Relaxed structures: Fm-3m Al(100) on Pnma YF3(010)

10 cells of Al(100) on 3 of YF3(010), with [01-3] along [100]; the film is strained by +3.5% and +1.3% in the plane and −2.3% along its normal. The learned potential PET-MAD placed the film on the substrate, for up to three pairs of terminations. DFT then relaxed up to 6 Å on each side of the interface, with the rest of the substrate held and the rest of the film rigid, and the same atoms of each slab alone.

The strained slab of Fm-3m Al(100) alone (Al60), relaxed in r2SCAN+rVV10:
60
Lattice="0 6.3697 0 -13.0189 0 0 0 0 23.04" pbc="T T F"
Al -8.707 0.305 6.564
Al -2.196 0.304 6.564
Al -11.31 1.578 6.563
Al -4.8 1.577 6.565
Al -7.404 2.853 6.565
Al -0.895 2.853 6.564
Al -10.008 4.127 6.565
Al -3.499 4.126 6.563
Al -12.611 5.401 6.564
Al -6.103 5.4 6.565
Al -6.755 0.942 8.557
Al -0.245 0.942 8.556
Al -9.358 2.216 8.556
Al -2.849 2.216 8.557
Al -11.961 3.49 8.556
Al -5.453 3.49 8.556
Al -8.056 4.764 8.556
Al -1.547 4.764 8.557
Al -10.66 6.038 8.556
Al -4.15 6.038 8.557
Al -8.708 0.305 10.527
Al -2.199 0.306 10.527
Al -11.312 1.579 10.526
Al -4.803 1.58 10.527
Al -7.406 2.853 10.526
Al -0.897 2.853 10.527
Al -10.01 4.128 10.527
Al -3.501 4.127 10.527
Al -12.614 5.402 10.526
Al -6.104 5.401 10.526
Al -6.755 0.944 12.51
Al -0.246 0.944 12.51
Al -9.359 2.218 12.51
Al -2.85 2.218 12.51
Al -11.963 3.492 12.51
Al -5.454 3.492 12.51
Al -8.057 4.766 12.51
Al -1.548 4.766 12.51
Al -10.661 6.04 12.51
Al -4.152 6.04 12.51
Al -8.708 0.307 14.483
Al -2.198 0.307 14.483
Al -11.311 1.581 14.483
Al -4.802 1.581 14.483
Al -7.406 2.855 14.483
Al -0.896 2.855 14.483
Al -10.009 4.128 14.483
Al -3.5 4.128 14.483
Al -12.613 5.402 14.483
Al -6.104 5.402 14.483
Al -6.754 0.942 16.477
Al -0.245 0.942 16.477
Al -9.358 2.216 16.477
Al -2.849 2.216 16.477
Al -11.962 3.49 16.477
Al -5.452 3.49 16.477
Al -8.056 4.764 16.477
Al -1.547 4.764 16.477
Al -10.66 6.038 16.477
Al -4.151 6.038 16.477
